Relaxed crystal structures

Sr2ScNbO6 (P21/c), relaxed in r2SCAN:
{"group": "P2_1/c", "cell": {"a": 5.702, "b": 5.706, "c": 9.861, "beta": 125.27}, "sites": [["Sr", "4e", 0.2541, 0.0212, 0.7499], ["Sc", "2a", 0, 0, 0], ["Nb", "2d", 0.5, 0, 0.5], ["O", "4e", 0.1962, 0.0102, 0.2567], ["O", "4e", 0.2613, 0.7166, 0.0313], ["O", "4e", 0.3163, 0.229, 0.032]]}

ScInTe3 (Cmc21), relaxed in r2SCAN:
{"group": "Cmc2_1", "cell": {"a": 4.309, "b": 22.446, "c": 7.113}, "sites": [["Sc", "4a", 0, 0.1694, 0], ["In", "4a", 0, 0.3788, 0.078], ["Te", "4a", 0, 0.063, 0.7524], ["Te", "4a", 0, 0.2691, 0.2783], ["Te", "4a", 0, 0.3928, 0.6935]]}

ScInTe3 (R3m), relaxed in r2SCAN:
{"group": "R3m", "cell": {"a": 4.315, "c": 31.716}, "sites": [["Sc", "3a", 0, 0, 0.7108], ["In", "3a", 0, 0, 0.5168], ["Te", "3a", 0, 0, -0.0023], ["Te", "3a", 0, 0, 0.4303], ["Te", "3a", 0, 0, 0.2256]]}

ScIn(BO3)2 (R-3), relaxed in r2SCAN:
{"group": "R-3", "cell": {"a": 4.804, "c": 15.387}, "sites": [["Sc", "3a", 0, 0, 0], ["In", "3b", 0, 0, 0.5], ["B", "6c", 0, 0, 0.2503], ["O", "18f", 0.0084, 0.2907, 0.7493]]}

Ca2ScNbO6 (P21/c), relaxed in r2SCAN:
{"group": "P2_1/c", "cell": {"a": 5.485, "b": 5.658, "c": 9.581, "beta": 124.96}, "sites": [["Ca", "4e", 0.2615, 0.0516, 0.7486], ["Sc", "2a", 0, 0, 0], ["Nb", "2d", 0.5, 0, 0.5], ["O", "4e", 0.1591, 0.0339, 0.2571], ["O", "4e", 0.2576, 0.6962, 0.0495], ["O", "4e", 0.3604, 0.2104, 0.0539]]}
